Relaxed structures: Be2CuGaS4

In Be2CuGaS4, one Ga atom in 4 was replaced by Si or Sn. All runs used one cell of 32 atoms, in which the atoms and the lattice relaxed.

Be2CuGaS4 (I-42m), relaxed in r2SCAN (VASP):
{"group": "I-42m", "cell": {"a": 5.079, "c": 10.203}, "sites": [["Be", "4d", 0, 0.5, 0.25], ["Cu", "2a", 0, 0, 0], ["Ga", "2b", 0, 0, 0.5], ["S", "8i", 0.2495, 0.2495, 0.1363]]}

Be2CuGaS4 (I-42m), relaxed in GAM (VASP):
{"group": "I-42m", "cell": {"a": 5.161, "c": 10.338}, "sites": [["Be", "4d", 0, 0.5, 0.25], ["Cu", "2a", 0, 0, 0], ["Ga", "2b", 0, 0, 0.5], ["S", "8i", 0.2478, 0.2478, 0.6373]]}

Si substituting for Ga in Be2CuGaS4 (I-42m), 1 in 4, relaxed in r2SCAN (VASP):
{"group": "I-4m2", "cell": {"a": 7.176, "c": 20.494}, "sites": [["Be", "16j", 0.2487, 0.2493, 0.3744], ["Cu", "4e", 0, 0, 0.2489], ["Cu", "4f", 0, 0.5, 0.5007], ["Ga", "2b", 0, 0, 0.5], ["Ga", "2c", 0, 0.5, 0.25], ["Ga", "2d", 0, 0.5, 0.75], ["S", "8i", 0, 0.2478, 0.3174], ["S", "8i", 0, 0.2499, 0.5683], ["S", "8i", 0, 0.2501, 0.8185], ["S", "8i", 0, 0.2541, 0.0689], ["Si", "2a", 0, 0, 0]]}

Si substituting for Ga in Be2CuGaS4 (I-42m), 1 in 4, relaxed in PBEsol (VASP):
{"group": "I-4m2", "cell": {"a": 7.13, "c": 20.367}, "sites": [["Be", "16j", 0.2487, 0.2494, 0.3745], ["Cu", "4e", 0, 0, 0.2489], ["Cu", "4f", 0, 0.5, 0.5009], ["Ga", "2b", 0, 0, 0.5], ["Ga", "2c", 0, 0.5, 0.25], ["Ga", "2d", 0, 0.5, 0.75], ["S", "8i", 0, 0.2464, 0.3176], ["S", "8i", 0, 0.2486, 0.8188], ["S", "8i", 0, 0.2512, 0.5686], ["S", "8i", 0, 0.2557, 0.069], ["Si", "2a", 0, 0, 0]]}

Si substituting for Ga in Be2CuGaS4 (I-42m), 1 in 4, relaxed in GAM (VASP):
{"group": "I-4m2", "cell": {"a": 7.291, "c": 20.722}, "sites": [["Be", "16j", 0.2495, 0.2495, 0.6252], ["Cu", "4e", 0, 0, 0.2496], ["Cu", "4f", 0, 0.5, 0.5003], ["Ga", "2b", 0, 0, 0.5], ["Ga", "2c", 0, 0.5, 0.25], ["Ga", "2d", 0, 0.5, 0.75], ["S", "8i", 0, 0.2475, 0.5687], ["S", "8i", 0, 0.2483, 0.0686], ["S", "8i", 0, 0.2514, 0.3184], ["S", "8i", 0, 0.2524, 0.8189], ["Si", "2a", 0, 0, 0]]}

Sn substituting for Ga in Be2CuGaS4 (I-42m), 1 in 4, relaxed in r2SCAN (VASP):
{"group": "I-4m2", "cell": {"a": 7.21, "c": 20.792}, "sites": [["Be", "16j", 0.2441, 0.2469, 0.3722], ["Cu", "4e", 0, 0, 0.2451], ["Cu", "4f", 0, 0.5, 0.502], ["Ga", "2b", 0, 0, 0.5], ["Ga", "2c", 0, 0.5, 0.25], ["Ga", "2d", 0, 0.5, 0.75], ["S", "8i", 0, 0.2427, 0.314], ["S", "8i", 0, 0.2486, 0.5684], ["S", "8i", 0, 0.2534, 0.8189], ["S", "8i", 0, 0.2742, 0.0762], ["Sn", "2a", 0, 0, 0]]}

Sn substituting for Ga in Be2CuGaS4 (I-42m), 1 in 4, relaxed in PBEsol (VASP):
{"group": "I-4m2", "cell": {"a": 7.162, "c": 20.661}, "sites": [["Be", "16j", 0.2442, 0.2466, 0.3723], ["Cu", "4e", 0, 0, 0.2449], ["Cu", "4f", 0, 0.5, 0.5022], ["Ga", "2b", 0, 0, 0.5], ["Ga", "2c", 0, 0.5, 0.25], ["Ga", "2d", 0, 0.5, 0.75], ["S", "8i", 0, 0.2411, 0.3142], ["S", "8i", 0, 0.2501, 0.5686], ["S", "8i", 0, 0.2521, 0.8193], ["S", "8i", 0, 0.2766, 0.0762], ["Sn", "2a", 0, 0, 0]]}

Sn substituting for Ga in Be2CuGaS4 (I-42m), 1 in 4, relaxed in GAM (VASP):
{"group": "I-4m2", "cell": {"a": 7.328, "c": 21.087}, "sites": [["Be", "16j", 0.2444, 0.2475, 0.3721], ["Cu", "4e", 0, 0, 0.2458], ["Cu", "4f", 0, 0.5, 0.5017], ["Ga", "2b", 0, 0, 0.5], ["Ga", "2c", 0, 0.5, 0.25], ["Ga", "2d", 0, 0.5, 0.75], ["S", "8i", 0, 0.2461, 0.5691], ["S", "8i", 0, 0.2461, 0.3147], ["S", "8i", 0, 0.2556, 0.8191], ["S", "8i", 0, 0.2701, 0.0766], ["Sn", "2a", 0, 0, 0]]}
